Relaxed surfaces of Y6BiO12 (R-3)

Miller indices refer to the conventional cell with roughly a = 10.0 Å, c = 9.4 Å. A slab's termination, or an adsorbate's site, needn't be the most stable one. Unless it was free, the lattice is the bulk crystal's, which may come from another functional.

A (21-31) slab (4 Bi, 48 O and 24 Y atoms, net moment 4 μB), relaxed in r2SCAN:
76
Lattice="6.5133 0 0 -3.0726 13.2661 0 0 0 26.4809" pbc="T T F"
O 0.051 0.253 7.736
O 3.344 1.942 7.687
O 0.153 11.221 7.937
O 0.081 3.72 7.966
O -0.034 7.899 8.11
O 3.805 9.563 8.13
Y 4.213 0.087 8.371
Y 1.504 9.517 8.615
Y 1.36 2.104 8.717
Y 4.554 3.508 8.724
Y 0.912 5.578 8.764
Bi 4.541 7.718 8.774
Y -2.012 11.66 8.792
O 2.486 7.323 8.981
O 5.095 5.754 9.072
O 2.473 4.022 9.31
O 2.226 11.596 9.387
O 2.313 0.095 9.542
O 5.37 1.513 9.616
O 1.147 9.418 10.696
O 4.634 7.971 10.784
O 0.966 5.66 10.924
O -1.966 11.192 10.901
O 1.037 2.268 11.125
O 4.822 3.84 11.107
Y 2.148 7.565 11.518
Y 2.486 3.991 11.573
Bi 5.562 1.937 11.694
Y 2.401 11.168 11.711
Y -1.038 6.008 11.813
Y -1.05 13.201 11.768
Y -0.803 9.611 12.005
O 6.238 0.027 12.227
O 3.534 1.631 12.174
O 0.367 11.52 12.43
O 3.321 5.963 12.474
O 0.243 7.729 12.711
O 3.189 9.224 12.73
O 5.741 2.296 13.751
O 2.174 3.791 13.77
O -0.904 5.557 14.007
O 2.05 0 14.05
O -1.117 9.889 14.307
O 2.692 11.493 14.254
Y 3.219 1.91 14.476
Y 3.455 5.513 14.668
Y 0.394 11.585 14.713
Y 0.015 0.352 14.77
Bi 3.368 9.583 14.787
Y -0.069 7.53 14.908
Y 0.268 3.955 14.962
O 4.108 7.68 15.374
O 1.38 9.252 15.356
O 4.382 0.328 15.58
O 1.451 5.86 15.557
O 4.295 3.549 15.697
O 1.269 2.102 15.785
O 3.56 10.008 16.865
O 0.103 11.425 16.939
O -2.882 13.19 17.094
O -0.057 7.498 17.17
O 3.835 5.767 17.409
O -0.07 4.198 17.5
Bi 4.389 3.802 17.707
Y 1.504 5.942 17.717
Y 1.356 13.126 17.689
Y 4.376 8.013 17.757
Y 1.057 9.416 17.764
Y 0.912 2.003 17.866
Y -1.796 11.433 18.11
O 5.125 1.957 18.351
O 2.451 3.621 18.371
O 2.263 0.3 18.543
O 2.336 7.8 18.515
O 2.365 11.267 18.745
O -0.928 9.578 18.794

A (0001) slab (4 Bi, 48 O and 24 Y atoms, net moment 3.8 μB), relaxed in r2SCAN:
76
Lattice="9.9089 0 0 4.9545 8.5814 0 0 0 26.7227" pbc="T T F"
O 8.013 0.448 7.75
O 1.336 1.418 7.75
O 5.514 6.716 7.75
O 8.647 4.174 8.138
O 11.88 5.401 8.138
O 9.2 7.587 8.138
Bi 0 0 8.575
Y 10.714 3.506 8.579
Y 7.588 6.132 8.579
Y 11.425 7.526 8.579
Y 3.386 0.976 8.934
Y 7.371 2.444 8.934
Y 4.107 5.161 8.934
O 5.671 1.007 9.221
O 2.991 3.166 9.221
O 6.201 4.408 9.221
O 9.375 1.737 9.745
O 13.626 7.25 9.745
O 6.726 8.175 9.745
O 10.541 3.991 10.761
O 8.095 6.039 10.761
O 11.091 7.133 10.761
O 3.676 1.247 11.143
O 6.991 2.56 11.143
O 4.197 4.774 11.143
Y 5.778 0.673 11.64
Y 2.648 3.241 11.64
Y 6.437 4.667 11.64
Bi 9.909 5.721 11.801
Y 9.096 2.173 11.996
Y 13.388 6.791 11.996
Y 7.243 8.199 11.996
O 7.872 0.295 12.418
O 1.274 1.616 12.418
O 5.717 6.67 12.418
O 8.713 4.346 12.85
O 11.698 5.373 12.85
O 9.316 7.444 12.85
O 5.548 1.137 13.873
O 3.166 3.208 13.873
O 6.15 4.236 13.873
O 9.146 1.912 14.304
O 13.589 6.965 14.304
O 6.991 8.286 14.304
Y 7.62 0.382 14.727
Y 1.475 1.791 14.727
Y 5.768 6.408 14.727
Bi 4.954 2.86 14.922
Y 8.426 3.914 15.083
Y 12.215 5.34 15.083
Y 9.086 7.908 15.083
O 10.667 3.807 15.579
O 7.873 6.022 15.579
O 11.187 7.334 15.579
O 3.772 1.449 15.962
O 6.768 2.543 15.962
O 4.323 4.59 15.962
O 8.138 0.406 16.978
O 1.237 1.331 16.978
O 5.488 6.844 16.978
O 8.662 4.173 17.502
O 11.873 5.415 17.502
O 9.192 7.575 17.502
Y 10.757 3.42 17.788
Y 7.493 6.137 17.788
Y 11.477 7.605 17.788
Bi 0 0 18.147
Y 3.438 1.056 18.143
Y 7.275 2.45 18.143
Y 4.15 5.076 18.143
O 5.663 0.994 18.585
O 2.984 3.18 18.585
O 6.216 4.407 18.585
O 9.349 1.865 18.973
O 13.528 7.164 18.973
O 6.85 8.133 18.973

A (10-11) slab (4 Bi, 48 O and 24 Y atoms, net moment 4 μB), relaxed in r2SCAN:
76
Lattice="6.5133 0 0 2.0484 12.8644 0 0 0 27.9385" pbc="T T F"
O 2.851 7.836 6.928
Bi 0.224 0.285 7.578
O 3.578 7.056 7.719
O 6.674 2.27 8.007
O 2.22 0.392 8.141
Y 2.383 2.643 8.746
Y 3.606 9.158 8.707
O 5.38 10.261 8.746
O 4.106 3.931 8.778
O 7.84 12.757 9.404
Y 4.512 5.819 9.749
O 6.783 6.583 9.702
Y 5.57 12.296 9.714
Y 5.55 2.566 10.027
Y 6.543 8.995 10.232
O 2.158 9.647 10.164
O 3.539 1.635 10.309
O 4.491 8.083 10.318
O 1.2 3.221 10.398
O 5.414 4.495 11.224
O 6.447 10.902 11.303
O 3.058 6.003 11.363
O 4.102 12.434 11.371
Y 2.059 11.662 11.472
Y 1.039 5.16 11.55
O 6.213 1.275 11.921
Y 2.01 1.747 12.046
O 7.207 7.691 11.965
Y 3 8.165 12.056
O 3.279 10.212 12.791
O 2.285 3.773 12.862
Y 4.23 4.933 13.087
Y 5.248 11.372 13.112
O 4.483 7.239 13.536
O 3.481 0.802 13.569
O 6.7 5.568 13.696
O 7.765 12.015 13.664
Bi 5.512 1.211 13.921
Bi 6.491 7.622 14.018
O 5.303 3.265 14.243
O 6.286 9.682 14.274
O 1.006 1.594 14.403
O 2.008 8.03 14.369
Y 2.289 10.325 14.826
Y 1.259 3.9 14.852
O 3.204 5.06 15.077
O 4.258 11.485 15.147
Y 2.49 0.668 15.883
Y 3.479 7.085 15.893
O 4.796 1.141 15.973
O 5.79 7.558 16.018
Y 4.45 3.672 16.388
Y 5.478 10.035 16.466
O 2.431 2.83 16.575
O 3.435 9.263 16.568
O 7.604 10.795 16.635
O 6.588 4.338 16.715
O 4.289 5.611 17.541
O 0.998 0.749 17.62
O 1.95 7.197 17.63
Y 7.508 12.702 17.707
O 5.38 12.05 17.774
Y 6.452 6.267 17.911
O 5.219 2.249 18.237
Y 0.977 3.014 18.189
Y 1.968 9.402 18.224
O 6.211 8.94 18.535
O 1.383 4.902 19.16
Y 3.106 6.189 19.193
O 2.157 11.436 19.192
Y 3.932 12.539 19.231
O 3.269 8.441 19.797
O 5.328 6.562 19.932
O 1.911 1.777 20.22
Bi 5.265 8.548 20.361
O 2.638 0.997 21.01
